Relaxed surfaces of BaZn2O3 (Immm)

Miller indices refer to the conventional cell with roughly a = 3.6 Å, b = 4.4 Å, c = 10.7 Å. A slab's termination, or an adsorbate's site, needn't be the most stable one. Unless it was free, the lattice is the bulk crystal's, which may come from another functional.

A (010) slab (4 Ba, 12 O and 8 Zn atoms), relaxed in r2SCAN:
24
Lattice="3.5314 0 0 0 10.4692 0 0 0 22.2647" pbc="T T F"
O 1.766 2.263 7.843
O 1.766 8.206 7.843
Zn 0 3.325 7.947
Zn 0 7.144 7.947
Ba 0 0 7.973
O 0 5.235 8.117
O 1.766 0 9.91
Zn 1.766 1.998 10.026
Ba 1.766 5.235 10.033
Zn 1.766 8.472 10.026
O 0 2.96 10.074
O 0 7.509 10.074
Ba 0 0 12.231
O 1.766 2.275 12.191
Zn 0 3.237 12.238
Zn 0 7.232 12.238
O 1.766 8.195 12.191
O 0 5.235 12.355
O 1.766 0 14.147
Zn 1.766 1.91 14.318
Ba 1.766 5.235 14.292
Zn 1.766 8.559 14.318
O 0 2.971 14.421
O 0 7.498 14.421

A (010) slab with OH added as an adsorbate (8 Ba, 1 H, 25 O and 16 Zn atoms, net moment 1 μB), relaxed in r2SCAN with the first 24 atoms held:
50
Lattice="7.0628 0 0 0 10.4692 0 0 0 22.2647" pbc="T T F"
O 1.766 2.263 6.593
O 5.297 2.263 6.593
O 1.766 8.206 6.593
O 5.297 8.206 6.593
Ba 0 0 6.723
Ba 3.531 0 6.723
Zn 0 3.325 6.697
Zn 3.531 3.325 6.697
Zn 0 7.144 6.697
Zn 3.531 7.144 6.697
O 0 5.235 6.867
O 3.531 5.235 6.867
O 1.766 0 8.66
O 5.297 0 8.66
Zn 1.766 1.998 8.776
Zn 5.297 1.998 8.776
O 0 2.96 8.824
O 3.531 2.96 8.824
Ba 1.766 5.235 8.783
Ba 5.297 5.235 8.783
O 0 7.509 8.824
O 3.531 7.509 8.824
Zn 1.766 8.472 8.776
Zn 5.297 8.472 8.776
O 1.752 2.267 10.888
O 5.31 2.268 10.888
O 1.752 8.203 10.888
O 5.311 8.203 10.888
Ba 0 10.466 10.915
Zn 3.531 3.249 10.982
Zn 0 3.281 11
O 0.001 5.234 11.044
Zn 0 7.189 11.001
Zn 3.531 7.22 10.983
Ba 3.531 10.468 10.996
O 3.532 5.234 11.13
O 1.731 0 12.872
O 5.332 0 12.872
Zn 1.731 1.894 13.026
Zn 5.331 1.895 13.026
O 3.531 2.828 13.02
O 3.532 7.637 13.021
Zn 1.733 8.574 13.028
Zn 5.33 8.574 13.027
O 0 2.936 13.135
O 0 7.533 13.134
Ba 1.801 5.237 13.227
Ba 5.264 5.238 13.226
O 3.534 5.226 15.08
H 3.532 5.129 16.033

A (010) slab with OH added as an adsorbate (8 Ba, 1 H, 25 O and 16 Zn atoms, net moment 1 μB), relaxed in r2SCAN with the first 24 atoms held:
50
Lattice="7.0628 0 0 0 10.4692 0 0 0 22.2647" pbc="T T F"
O 1.766 2.263 6.593
O 5.297 2.263 6.593
O 1.766 8.206 6.593
O 5.297 8.206 6.593
Ba 0 0 6.723
Ba 3.531 0 6.723
Zn 0 3.325 6.697
Zn 3.531 3.325 6.697
Zn 0 7.144 6.697
Zn 3.531 7.144 6.697
O 0 5.235 6.867
O 3.531 5.235 6.867
O 1.766 0 8.66
O 5.297 0 8.66
Zn 1.766 1.998 8.776
Zn 5.297 1.998 8.776
O 0 2.96 8.824
O 3.531 2.96 8.824
Ba 1.766 5.235 8.783
Ba 5.297 5.235 8.783
O 0 7.509 8.824
O 3.531 7.509 8.824
Zn 1.766 8.472 8.776
Zn 5.297 8.472 8.776
O 1.784 2.265 10.904
O 5.289 2.259 10.878
Zn 3.525 3.239 10.929
O 1.763 8.23 10.935
O 5.307 8.179 10.937
Ba 7.061 10.448 10.93
Zn 0.041 3.226 10.988
Zn 0.027 7.214 10.992
Zn 3.518 7.231 10.997
Ba 3.465 0.035 11.053
O 0.036 5.224 11.099
O 3.544 5.23 11.088
O 5.305 10.457 12.888
Zn 5.359 1.867 13.013
O 3.808 3.05 12.997
Ba 5.36 5.304 13.026
Zn 5.303 8.547 13.044
O 1.683 10.434 12.968
O 6.972 2.965 13.094
Ba 1.824 5.065 13.128
Zn 1.74 8.503 13.084
O 3.529 7.513 13.154
O 7.054 7.488 13.172
Zn 1.416 1.729 13.511
O 2.086 2.974 14.839
H 2.921 2.671 15.205

A (010) slab with OH added as an adsorbate (8 Ba, 1 H, 25 O and 16 Zn atoms, net moment 1 μB), relaxed in r2SCAN with the first 24 atoms held:
50
Lattice="7.0628 0 0 0 10.4692 0 0 0 22.2647" pbc="T T F"
O 1.766 2.263 6.593
O 5.297 2.263 6.593
O 1.766 8.206 6.593
O 5.297 8.206 6.593
Ba 0 0 6.723
Ba 3.531 0 6.723
Zn 0 3.325 6.697
Zn 3.531 3.325 6.697
Zn 0 7.144 6.697
Zn 3.531 7.144 6.697
O 0 5.235 6.867
O 3.531 5.235 6.867
O 1.766 0 8.66
O 5.297 0 8.66
Zn 1.766 1.998 8.776
Zn 5.297 1.998 8.776
O 0 2.96 8.824
O 3.531 2.96 8.824
Ba 1.766 5.235 8.783
Ba 5.297 5.235 8.783
O 0 7.509 8.824
O 3.531 7.509 8.824
Zn 1.766 8.472 8.776
Zn 5.297 8.472 8.776
O 1.764 2.211 10.79
O 5.251 2.349 10.813
O 1.75 8.218 10.929
O 5.313 8.241 10.927
Ba 0.065 10.457 10.878
Zn 0.017 3.17 10.995
Zn 3.444 3.245 11.034
Zn 7.043 7.202 11.001
Zn 3.548 7.254 10.997
O 7.051 5.202 11.07
O 3.527 5.255 11.056
Ba 3.65 0.117 11.224
O 1.704 0.037 12.933
O 0.032 2.91 12.996
Ba 5.254 4.834 13.035
Ba 1.737 5.327 13.041
Zn 1.755 8.577 13.034
O 3.258 3.202 13.121
O 3.521 7.553 13.131
Zn 5.347 8.419 13.08
O 5.475 10.357 13.068
O 0.042 7.476 13.161
Zn 1.915 1.916 13.477
Zn 6.514 1.181 13.842
O 0.76 1.628 15.195
H 1.063 0.84 15.656

A (010) slab (8 Ba, 24 O and 16 Zn atoms), relaxed in HSE06+D4 with the first 24 atoms held:
48
Lattice="7.0628 0 0 0 10.4692 0 0 0 22.2647" pbc="T T F"
O 1.766 2.263 6.593
O 5.297 2.263 6.593
O 1.766 8.206 6.593
O 5.297 8.206 6.593
Ba 0 0 6.723
Ba 3.531 0 6.723
Zn 0 3.325 6.697
Zn 3.531 3.325 6.697
Zn 0 7.144 6.697
Zn 3.531 7.144 6.697
O 0 5.235 6.867
O 3.531 5.235 6.867
O 1.766 0 8.66
O 5.297 0 8.66
Zn 1.766 1.998 8.776
Zn 5.297 1.998 8.776
O 0 2.96 8.824
O 3.531 2.96 8.824
Ba 1.766 5.235 8.783
Ba 5.297 5.235 8.783
O 0 7.509 8.824
O 3.531 7.509 8.824
Zn 1.766 8.472 8.776
Zn 5.297 8.472 8.776
O 1.766 2.269 10.918
O 5.297 2.269 10.918
O 1.766 8.2 10.918
O 5.297 8.2 10.918
Ba 0 0 10.953
Ba 3.531 0 10.953
Zn 0 3.234 10.964
Zn 3.531 3.234 10.964
Zn 0 7.235 10.964
Zn 3.531 7.235 10.964
O 0 5.235 11.077
O 3.531 5.235 11.077
O 1.766 0 12.848
O 5.297 0 12.848
Zn 1.766 1.913 13.027
Zn 5.297 1.913 13.027
Ba 1.766 5.235 12.994
Ba 5.297 5.235 12.994
Zn 1.766 8.556 13.027
Zn 5.297 8.556 13.027
O 0 2.984 13.14
O 3.531 2.984 13.14
O 0 7.485 13.14
O 3.531 7.485 13.14

A (010) slab with OH added as an adsorbate (8 Ba, 1 H, 25 O and 16 Zn atoms, net moment 1 μB), relaxed in HSE06+D4 with the first 24 atoms held:
50
Lattice="7.0628 0 0 0 10.4692 0 0 0 22.2647" pbc="T T F"
O 1.766 2.263 6.593
O 5.297 2.263 6.593
O 1.766 8.206 6.593
O 5.297 8.206 6.593
Ba 0 0 6.723
Ba 3.531 0 6.723
Zn 0 3.325 6.697
Zn 3.531 3.325 6.697
Zn 0 7.144 6.697
Zn 3.531 7.144 6.697
O 0 5.235 6.867
O 3.531 5.235 6.867
O 1.766 0 8.66
O 5.297 0 8.66
Zn 1.766 1.998 8.776
Zn 5.297 1.998 8.776
O 0 2.96 8.824
O 3.531 2.96 8.824
Ba 1.766 5.235 8.783
Ba 5.297 5.235 8.783
O 0 7.509 8.824
O 3.531 7.509 8.824
Zn 1.766 8.472 8.776
Zn 5.297 8.472 8.776
O 5.319 2.249 10.893
Zn 0.005 3.248 10.89
O 1.765 8.23 10.912
O 5.283 8.186 10.92
Ba 3.547 10.438 10.899
Ba 0.06 0.035 11.019
O 1.74 2.272 10.963
Zn 3.511 3.231 10.962
Zn 0.008 7.235 10.969
Zn 3.501 7.219 10.959
O 3.488 5.232 11.061
O 7.04 5.23 11.067
O 1.849 10.43 12.895
O 5.298 10.461 12.853
Zn 5.209 1.868 12.992
Ba 5.207 5.347 12.991
Zn 1.789 8.507 13.043
Zn 5.294 8.555 13.015
O 3.627 3.004 13.075
O 6.732 3.141 13.079
Ba 1.692 5.094 13.067
O 0 7.506 13.127
O 3.539 7.486 13.144
Zn 2.117 1.755 13.346
O 1.322 2.961 14.678
H 0.561 2.605 15.138
